Relaxed structures from a DFT study of these cases:
- H2 adsorbed on bare WC(0001), ending in W
- the reaction H2 → H* + H* on bare WC(0001), ending in W

They can include metastable forms and reference structures, such as a clean host or a free molecule. Learned potentials proposed many of the starting structures, and made any amorphous part.

A slab (C36H2W48), relaxed in r2SCAN+rVV10 with the first 36 atoms held:
86
Lattice="10.0706 0 0 -5.0353 8.7213 0 0 0 25" pbc="T T F"
W 0 0 6
W 5.035 0 6
W 2.518 1.454 6
W 7.553 1.454 6
W 0 2.907 6
W 5.035 2.907 6
W -2.518 4.361 6
W 2.518 4.361 6
W 0 5.814 6
W 5.035 5.814 6
W -2.518 7.268 6
W 2.518 7.268 6
C 1.678 0 7.416
C 6.714 0 7.416
C -0.839 1.454 7.416
C 4.196 1.454 7.416
C 1.678 2.907 7.416
C 6.714 2.907 7.416
C -0.839 4.361 7.416
C 4.196 4.361 7.416
C -3.357 5.814 7.416
C 1.678 5.814 7.416
C -0.839 7.268 7.416
C 4.196 7.268 7.416
W 0 0 8.833
W 5.035 0 8.833
W 2.518 1.454 8.833
W 7.553 1.454 8.833
W 0 2.907 8.833
W 5.035 2.907 8.833
W -2.518 4.361 8.833
W 2.518 4.361 8.833
W 0 5.814 8.833
W 5.035 5.814 8.833
W -2.518 7.268 8.833
W 2.518 7.268 8.833
C 1.679 -0.001 10.252
C 6.714 0.001 10.252
C -0.839 1.454 10.252
C 4.196 1.454 10.252
C 1.678 2.908 10.252
C 6.715 2.908 10.253
C -0.84 4.36 10.254
C 4.197 4.36 10.253
C -3.358 5.814 10.254
C 1.679 5.815 10.252
C -0.84 7.267 10.252
C 4.197 7.267 10.253
W 0 0.001 11.669
W 5.035 -0.001 11.667
W 2.517 1.454 11.668
W 7.553 1.456 11.67
W -0.001 2.908 11.672
W 5.037 2.908 11.67
W -2.518 4.361 11.67
W 2.518 4.361 11.668
W -0.001 5.813 11.671
W 5.036 5.813 11.672
W -2.517 7.266 11.671
W 2.518 7.268 11.668
C 1.678 0 13.101
C 6.715 -0.001 13.1
C -0.839 1.455 13.104
C 4.195 1.453 13.099
C 1.677 2.907 13.102
C 6.716 2.913 13.109
C -0.844 4.363 13.113
C 4.196 4.362 13.103
C -3.353 5.811 13.113
C 1.679 5.814 13.1
C -0.839 7.268 13.101
C 4.196 7.268 13.102
W -0.001 0.003 14.458
W 7.55 1.44 14.456
W 2.517 1.455 14.459
W 0.007 2.907 14.46
W 5.023 2.898 14.455
W 7.547 4.348 14.513
W 2.52 4.362 14.458
W 0.013 5.823 14.456
W 5.032 5.82 14.46
W -2.517 7.283 14.455
W 2.519 7.268 14.459
W -0.002 8.718 14.454
H -2.156 4.155 16.37
H 7.202 4.608 16.366

A slab (C36H2W48), relaxed in r2SCAN+rVV10 with the first 36 atoms held:
86
Lattice="10.0706 0 0 -5.0353 8.7213 0 0 0 25" pbc="T T F"
W 0 0 6
W 5.035 0 6
W 2.518 1.454 6
W 7.553 1.454 6
W 0 2.907 6
W 5.035 2.907 6
W -2.518 4.361 6
W 2.518 4.361 6
W 0 5.814 6
W 5.035 5.814 6
W -2.518 7.268 6
W 2.518 7.268 6
C 1.678 0 7.416
C 6.714 0 7.416
C -0.839 1.454 7.416
C 4.196 1.454 7.416
C 1.678 2.907 7.416
C 6.714 2.907 7.416
C -0.839 4.361 7.416
C 4.196 4.361 7.416
C -3.357 5.814 7.416
C 1.678 5.814 7.416
C -0.839 7.268 7.416
C 4.196 7.268 7.416
W 0 0 8.833
W 5.035 0 8.833
W 2.518 1.454 8.833
W 7.553 1.454 8.833
W 0 2.907 8.833
W 5.035 2.907 8.833
W -2.518 4.361 8.833
W 2.518 4.361 8.833
W 0 5.814 8.833
W 5.035 5.814 8.833
W -2.518 7.268 8.833
W 2.518 7.268 8.833
C 1.677 0.002 10.254
C 6.714 0.002 10.26
C 4.197 1.454 10.26
C 9.227 1.453 10.257
C 1.677 2.907 10.255
C 6.713 2.906 10.263
C -0.84 4.361 10.254
C 4.198 4.357 10.257
C -3.356 5.814 10.254
C 1.68 5.814 10.254
C -0.838 7.271 10.255
C 4.196 7.267 10.255
W 5.037 0.002 11.673
W 2.516 1.454 11.668
W 7.552 1.453 11.68
W -0.003 2.908 11.665
W 5.035 2.906 11.68
W -2.517 4.362 11.672
W 2.518 4.358 11.666
W 0.003 5.815 11.662
W 5.038 5.812 11.665
W -2.518 7.271 11.662
W 2.519 7.267 11.668
W 5.033 8.72 11.666
C 1.673 0.003 13.104
C -0.837 1.452 13.108
C 4.186 1.454 13.12
C 1.671 2.908 13.103
C 6.717 2.913 13.119
C -0.828 4.366 13.099
C 4.194 4.362 13.108
C -3.359 5.827 13.099
C 1.684 5.811 13.104
C -0.844 7.259 13.092
C 4.2 7.262 13.104
C 1.684 8.713 13.12
W 0.004 5.82 14.447
W -2.514 7.274 14.447
W 7.577 1.444 14.491
W 2.496 1.456 14.456
W -0.002 2.905 14.452
W 5.015 2.923 14.491
W -2.492 4.406 14.461
W 2.52 4.353 14.453
W 5.034 5.812 14.452
W 2.53 7.25 14.456
W -0.016 8.695 14.468
W 5.028 8.72 14.453
H 5.824 1.366 15.457
H 6.798 3.052 15.548

A slab (C36H2W48), relaxed in r2SCAN+rVV10 with the first 36 atoms held:
86
Lattice="10.0706 0 0 -5.0353 8.7213 0 0 0 25" pbc="T T F"
W 0 0 6
W 5.035 0 6
W 2.518 1.454 6
W 7.553 1.454 6
W 0 2.907 6
W 5.035 2.907 6
W -2.518 4.361 6
W 2.518 4.361 6
W 0 5.814 6
W 5.035 5.814 6
W -2.518 7.268 6
W 2.518 7.268 6
C 1.678 0 7.416
C 6.714 0 7.416
C -0.839 1.454 7.416
C 4.196 1.454 7.416
C 1.678 2.907 7.416
C 6.714 2.907 7.416
C -0.839 4.361 7.416
C 4.196 4.361 7.416
C -3.357 5.814 7.416
C 1.678 5.814 7.416
C -0.839 7.268 7.416
C 4.196 7.268 7.416
W 0 0 8.833
W 5.035 0 8.833
W 2.518 1.454 8.833
W 7.553 1.454 8.833
W 0 2.907 8.833
W 5.035 2.907 8.833
W -2.518 4.361 8.833
W 2.518 4.361 8.833
W 0 5.814 8.833
W 5.035 5.814 8.833
W -2.518 7.268 8.833
W 2.518 7.268 8.833
C 1.677 0.002 10.254
C 6.714 0.002 10.26
C 4.197 1.454 10.26
C 9.227 1.453 10.257
C 1.677 2.907 10.255
C 6.713 2.906 10.263
C -0.84 4.362 10.254
C 4.198 4.357 10.257
C -3.356 5.814 10.254
C 1.68 5.814 10.254
C -0.838 7.271 10.255
C 4.197 7.267 10.255
W 5.037 0.002 11.673
W 2.516 1.455 11.668
W 7.552 1.453 11.68
W -0.004 2.908 11.665
W 5.035 2.906 11.68
W -2.517 4.362 11.672
W 2.518 4.358 11.666
W 0.003 5.815 11.662
W 5.038 5.812 11.665
W -2.518 7.271 11.662
W 2.519 7.267 11.668
W 5.033 8.72 11.666
C 1.672 0.003 13.104
C -0.837 1.452 13.108
C 4.186 1.454 13.12
C 1.671 2.908 13.103
C 6.717 2.913 13.119
C -0.828 4.366 13.099
C 4.194 4.362 13.108
C -3.358 5.827 13.099
C 1.684 5.811 13.104
C -0.844 7.26 13.092
C 4.2 7.261 13.103
C 1.684 8.713 13.12
W 0.003 5.82 14.447
W -2.514 7.274 14.447
W 7.577 1.444 14.491
W 2.495 1.456 14.456
W -0.001 2.905 14.452
W 5.015 2.923 14.491
W -2.491 4.406 14.461
W 2.52 4.353 14.453
W 5.034 5.812 14.452
W 2.53 7.25 14.456
W -0.015 8.695 14.467
W 5.027 8.72 14.453
H 5.824 1.366 15.458
H 6.799 3.053 15.547

A slab (C36H2W48), relaxed in r2SCAN+rVV10 with the first 36 atoms held:
86
Lattice="10.0706 0 0 -5.0353 8.7213 0 0 0 25" pbc="T T F"
W 0 0 6
W 5.035 0 6
W 2.518 1.454 6
W 7.553 1.454 6
W 0 2.907 6
W 5.035 2.907 6
W -2.518 4.361 6
W 2.518 4.361 6
W 0 5.814 6
W 5.035 5.814 6
W -2.518 7.268 6
W 2.518 7.268 6
C 1.678 0 7.416
C 6.714 0 7.416
C -0.839 1.454 7.416
C 4.196 1.454 7.416
C 1.678 2.907 7.416
C 6.714 2.907 7.416
C -0.839 4.361 7.416
C 4.196 4.361 7.416
C -3.357 5.814 7.416
C 1.678 5.814 7.416
C -0.839 7.268 7.416
C 4.196 7.268 7.416
W 0 0 8.833
W 5.035 0 8.833
W 2.518 1.454 8.833
W 7.553 1.454 8.833
W 0 2.907 8.833
W 5.035 2.907 8.833
W -2.518 4.361 8.833
W 2.518 4.361 8.833
W 0 5.814 8.833
W 5.035 5.814 8.833
W -2.518 7.268 8.833
W 2.518 7.268 8.833
C 1.679 0 10.252
C 6.714 0 10.252
C -0.839 1.454 10.252
C 4.196 1.453 10.252
C 1.678 2.908 10.252
C 6.714 2.908 10.252
C -0.839 4.361 10.254
C 4.196 4.361 10.252
C -3.356 5.814 10.252
C 1.678 5.815 10.254
C -0.839 7.267 10.253
C 4.195 7.268 10.252
W 0 0 11.668
W 2.517 1.454 11.667
W 7.553 1.453 11.669
W 0 2.909 11.671
W 5.036 2.907 11.668
W -2.516 4.362 11.672
W 2.516 4.362 11.67
W 0 5.814 11.67
W 5.036 5.814 11.668
W -2.517 7.267 11.67
W 2.516 7.267 11.672
W 0 8.72 11.671
C 1.677 0.001 13.1
C 6.713 -0.001 13.104
C -0.839 1.453 13.101
C 4.196 1.454 13.1
C 1.678 2.908 13.101
C 6.714 2.908 13.103
C -0.837 4.364 13.113
C 4.197 4.36 13.1
C -3.356 5.814 13.103
C 1.673 5.813 13.112
C -0.836 7.262 13.109
C 4.195 7.268 13.102
W 5.031 0.013 14.456
W 10.068 -0.001 14.46
W 2.515 1.456 14.455
W 7.552 1.451 14.458
W 0.001 2.894 14.456
W 5.037 2.908 14.46
W 2.531 4.351 14.455
W 7.548 4.355 14.46
W -0.004 5.828 14.513
W 5.039 5.813 14.457
W -2.53 7.278 14.455
W 2.526 7.268 14.46
H -0.329 5.527 16.361
H 0.332 6.054 16.372

A slab (C36H2W48), relaxed in r2SCAN+rVV10 with the first 36 atoms held:
86
Lattice="10.0706 0 0 -5.0353 8.7213 0 0 0 25" pbc="T T F"
W 0 0 6
W 5.035 0 6
W 2.518 1.454 6
W 7.553 1.454 6
W 0 2.907 6
W 5.035 2.907 6
W -2.518 4.361 6
W 2.518 4.361 6
W 0 5.814 6
W 5.035 5.814 6
W -2.518 7.268 6
W 2.518 7.268 6
C 1.678 0 7.416
C 6.714 0 7.416
C -0.839 1.454 7.416
C 4.196 1.454 7.416
C 1.678 2.907 7.416
C 6.714 2.907 7.416
C -0.839 4.361 7.416
C 4.196 4.361 7.416
C -3.357 5.814 7.416
C 1.678 5.814 7.416
C -0.839 7.268 7.416
C 4.196 7.268 7.416
W 0 0 8.833
W 5.035 0 8.833
W 2.518 1.454 8.833
W 7.553 1.454 8.833
W 0 2.907 8.833
W 5.035 2.907 8.833
W -2.518 4.361 8.833
W 2.518 4.361 8.833
W 0 5.814 8.833
W 5.035 5.814 8.833
W -2.518 7.268 8.833
W 2.518 7.268 8.833
C 1.681 0 10.258
C 6.713 0 10.255
C 4.196 1.454 10.259
C 9.23 1.452 10.253
C 1.679 2.907 10.254
C 6.713 2.909 10.258
C -0.84 4.361 10.255
C 4.198 4.36 10.258
C -3.357 5.815 10.259
C 1.677 5.813 10.254
C -0.84 7.269 10.258
C 4.196 7.267 10.255
W 0.001 -0.001 11.667
W 5.036 0 11.671
W 2.518 1.455 11.671
W 7.552 1.454 11.667
W -0.001 2.905 11.663
W 5.036 2.907 11.674
W -2.517 4.361 11.671
W 2.518 4.36 11.667
W -0.001 5.815 11.667
W 5.035 5.815 11.671
W -2.517 7.269 11.674
W 2.516 7.266 11.663
C 1.676 0.004 13.114
C 4.195 1.453 13.111
C 9.229 1.45 13.102
C 1.672 2.913 13.097
C 6.717 2.907 13.115
C -0.831 4.358 13.098
C 4.193 4.365 13.115
C 1.676 5.81 13.101
C 6.713 5.813 13.111
C -0.834 7.268 13.115
C 4.19 7.274 13.097
C 1.687 8.719 13.097
W -0.002 2.902 14.449
W 2.515 7.263 14.449
W 5.058 0.006 14.466
W 7.556 1.435 14.454
W 2.512 1.476 14.466
W 5.035 2.908 14.468
W -2.496 4.367 14.466
W 2.5 4.354 14.454
W 0.003 5.796 14.455
W 5.03 5.836 14.467
W -2.518 7.269 14.468
W 5.017 8.714 14.454
H 3.362 0.008 15.459
H 5.878 4.368 15.46
